Relaxed crystal structures

Rb2LiCrI6 (P-3m1), relaxed in r2SCAN+rVV10:
{"group": "P-3m1", "cell": {"a": 7.927, "c": 6.838}, "sites": [["Rb", "2d", "1/3", "2/3", 0.2784], ["Li", "1a", 0, 0, 0], ["Cr", "1b", 0, 0, 0.5], ["I", "6i", 0.1637, 0.8363, 0.7325]]}

RbCrI3 (C2/c), relaxed in r2SCAN+rVV10:
{"group": "C2/c", "cell": {"a": 13.629, "b": 7.95, "c": 14.045, "beta": 83.66}, "sites": [["Rb", "8f", 0.6611, 0.0201, 0.1312], ["Cr", "4a", 0, 0, 0], ["Cr", "4e", 0, 0.0299, 0.25], ["I", "8f", 0.1706, 0.0135, 0.0872], ["I", "8f", 0.9122, 0.2711, 0.1465], ["I", "8f", 0.9176, 0.7815, 0.1428]]}

Rb2CrCl4 (Cmce), relaxed in r2SCAN+rVV10:
{"group": "Cmce", "cell": {"a": 15.768, "b": 7.088, "c": 7.088}, "sites": [["Rb", "8d", 0.3599, 0, 0], ["Cr", "4a", 0, 0, 0], ["Cl", "8d", 0.1547, 0, 0], ["Cl", "8f", 0, 0.2386, 0.2386]]}

Rb2CrCl4 (Cmce), relaxed in r2SCAN+U:
{"group": "Cmce", "cell": {"a": 15.839, "b": 7.234, "c": 7.234}, "sites": [["Rb", "8d", 0.3609, 0, 0], ["Cr", "4a", 0, 0, 0], ["Cl", "8d", 0.1541, 0, 0], ["Cl", "8f", 0, 0.2342, 0.2342]]}

Rb2CrBr4 (P21/c), relaxed in r2SCAN+rVV10:
{"group": "P2_1/c", "cell": {"a": 4.52, "b": 12.794, "c": 8.27, "beta": 90.86}, "sites": [["Rb", "4e", 0.4817, 0.3255, 0.0848], ["Cr", "2a", 0, 0, 0], ["Br", "4e", 0.3954, 0.0579, 0.2084], ["Br", "4e", 0.9847, 0.1822, 0.8833]]}

Rb2CrI4 (P21/c), relaxed in r2SCAN+rVV10:
{"group": "P2_1/c", "cell": {"a": 4.785, "b": 13.747, "c": 8.913, "beta": 91.02}, "sites": [["Rb", "4e", 0.4796, 0.3272, 0.0855], ["Cr", "2a", 0, 0, 0], ["I", "4e", 0.4086, 0.0586, 0.2099], ["I", "4e", 0.9832, 0.1844, 0.8829]]}

RbCrCl3 (C2/c), relaxed in r2SCAN+rVV10:
{"group": "C2/c", "cell": {"a": 12.11, "b": 6.937, "c": 12.252, "beta": 87.71}, "sites": [["Rb", "8f", 0.6661, 0.0177, 0.1279], ["Cr", "4a", 0, 0, 0], ["Cr", "4e", 0, 0.0352, 0.25], ["Cl", "8f", 0.167, 0.0137, 0.0952], ["Cl", "8f", 0.9159, 0.2741, 0.1417], ["Cl", "8f", 0.9216, 0.7866, 0.1386]]}

RbCrCl3 (P21/c), relaxed in r2SCAN+rVV10:
{"group": "P2_1/c", "cell": {"a": 4.055, "b": 14.374, "c": 8.809, "beta": 94.39}, "sites": [["Rb", "4e", 0.7779, 0.1717, 0.5635], ["Cr", "4e", 0.235, 0.0499, 0.1587], ["Cl", "4e", 0.2688, 0.1989, 0.2686], ["Cl", "4e", 0.6946, 0.9952, 0.3198], ["Cl", "4e", 0.8079, 0.0993, 0.9664]]}

Rb2PbCrBr6 (P-1), relaxed in r2SCAN+rVV10:
{"group": "P-1", "cell": {"a": 4.381, "b": 15.654, "c": 9.415, "alpha": 92.11, "beta": 92.24, "gamma": 88.77}, "sites": [["Rb", "2i", 0.7812, 0.1613, 0.5653], ["Rb", "2i", 0.7567, 0.3174, 0.0802], ["Cr", "2i", 0.2286, 0.0472, 0.1573], ["Pb", "2i", 0.2498, 0.4346, 0.6609], ["Br", "2i", 0.2524, 0.1928, 0.2766], ["Br", "2i", 0.677, 0.9927, 0.3147], ["Br", "2i", 0.8031, 0.0967, 0.9774], ["Br", "2i", 0.2668, 0.2752, 0.7981], ["Br", "2i", 0.7539, 0.5083, 0.8444], ["Br", "2i", 0.7385, 0.3737, 0.4546]]}

Rb2PbCrCl6 (P-1), relaxed in r2SCAN+rVV10:
{"group": "P-1", "cell": {"a": 4.239, "b": 14.967, "c": 8.845, "alpha": 92.46, "beta": 92.41, "gamma": 88.77}, "sites": [["Rb", "2i", 0.7832, 0.1602, 0.5685], ["Rb", "2i", 0.7593, 0.3151, 0.0847], ["Cr", "2i", 0.2286, 0.0474, 0.1571], ["Pb", "2i", 0.2489, 0.4346, 0.6633], ["Cl", "2i", 0.2537, 0.1898, 0.2777], ["Cl", "2i", 0.6664, 0.9938, 0.3105], ["Cl", "2i", 0.8142, 0.0952, 0.9764], ["Cl", "2i", 0.2676, 0.2769, 0.8], ["Cl", "2i", 0.7524, 0.5096, 0.8444], ["Cl", "2i", 0.7353, 0.3718, 0.458]]}

Rb2CrSnCl6 (P-1), relaxed in r2SCAN+rVV10:
{"group": "P-1", "cell": {"a": 4.15, "b": 15.296, "c": 8.662, "alpha": 90.17, "beta": 92.9, "gamma": 88.92}, "sites": [["Rb", "2i", 0.7884, 0.1551, 0.5693], ["Rb", "2i", 0.7624, 0.3267, 0.0844], ["Cr", "2i", 0.2319, 0.048, 0.1517], ["Sn", "2i", 0.2548, 0.4291, 0.6306], ["Cl", "2i", 0.2554, 0.1874, 0.2637], ["Cl", "2i", 0.6798, 0.9971, 0.3144], ["Cl", "2i", 0.8093, 0.095, 0.9639], ["Cl", "2i", 0.2656, 0.2891, 0.788], ["Cl", "2i", 0.7478, 0.4935, 0.8249], ["Cl", "2i", 0.7238, 0.3514, 0.4585]]}

Rb2BaCrBr6 (P-1), relaxed in r2SCAN+rVV10:
{"group": "P-1", "cell": {"a": 4.543, "b": 17.011, "c": 8.816, "alpha": 95.12, "beta": 92.81, "gamma": 89.41}, "sites": [["Rb", "2i", 0.781, 0.1552, 0.5972], ["Rb", "2i", 0.7575, 0.2836, 0.1139], ["Cr", "2i", 0.23, 0.0446, 0.17], ["Ba", "2i", 0.2533, 0.4461, 0.729], ["Br", "2i", 0.2614, 0.1799, 0.3083], ["Br", "2i", 0.6818, 0.9961, 0.3195], ["Br", "2i", 0.8196, 0.0898, 0.9794], ["Br", "2i", 0.2798, 0.2684, 0.8058], ["Br", "2i", 0.756, 0.5623, 0.8835], ["Br", "2i", 0.7397, 0.3962, 0.4806]]}

Rb2BaCrI6 (P-1), relaxed in r2SCAN+rVV10:
{"group": "P-1", "cell": {"a": 4.804, "b": 18.176, "c": 9.555, "alpha": 94.47, "beta": 92.93, "gamma": 89.52}, "sites": [["Rb", "2i", 0.7774, 0.1558, 0.5962], ["Rb", "2i", 0.7543, 0.2835, 0.1102], ["Cr", "2i", 0.2259, 0.044, 0.1727], ["Ba", "2i", 0.2529, 0.4476, 0.728], ["I", "2i", 0.2588, 0.1819, 0.3096], ["I", "2i", 0.6955, 0.9957, 0.3249], ["I", "2i", 0.811, 0.0906, 0.9788], ["I", "2i", 0.2786, 0.268, 0.804], ["I", "2i", 0.7566, 0.5643, 0.8831], ["I", "2i", 0.7389, 0.3937, 0.4815]]}

Rb2BaCrI6 (P21/c), relaxed in r2SCAN+rVV10:
{"group": "P2_1/n", "cell": {"a": 7.877, "b": 8.657, "c": 12.65, "beta": 85.71}, "sites": [["Rb", "4e", 0.5465, 0.9034, 0.2668], ["Cr", "2a", 0, 0, 0], ["Ba", "2d", 0, 0, 0.5], ["I", "4e", 0.1051, 0.0131, 0.2376], ["I", "4e", 0.6984, 0.157, 0.055], ["I", "4e", 0.1546, 0.284, 0.9497]]}

Rb2BaCrI6 (P21), relaxed in r2SCAN+rVV10:
{"group": "P2_1", "cell": {"a": 4.771, "b": 16.73, "c": 10.594, "beta": 91.59}, "sites": [["Rb", "2a", 0.7614, 0.175, 0.308], ["Rb", "2a", 0.2051, 0.8264, 0.1826], ["Cr", "2a", 0.2488, 0.0531, 0.9369], ["Ba", "2a", 0.7219, 0.9429, 0.6007], ["I", "2a", 0.2714, 0.2029, 0.0424], ["I", "2a", 0.6837, 0.9968, 0.0923], ["I", "2a", 0.8404, 0.1105, 0.7687], ["I", "2a", 0.7073, 0.7661, 0.4576], ["I", "2a", 0.2154, 0.0131, 0.4053], ["I", "2a", 0.2329, 0.8982, 0.8258]]}
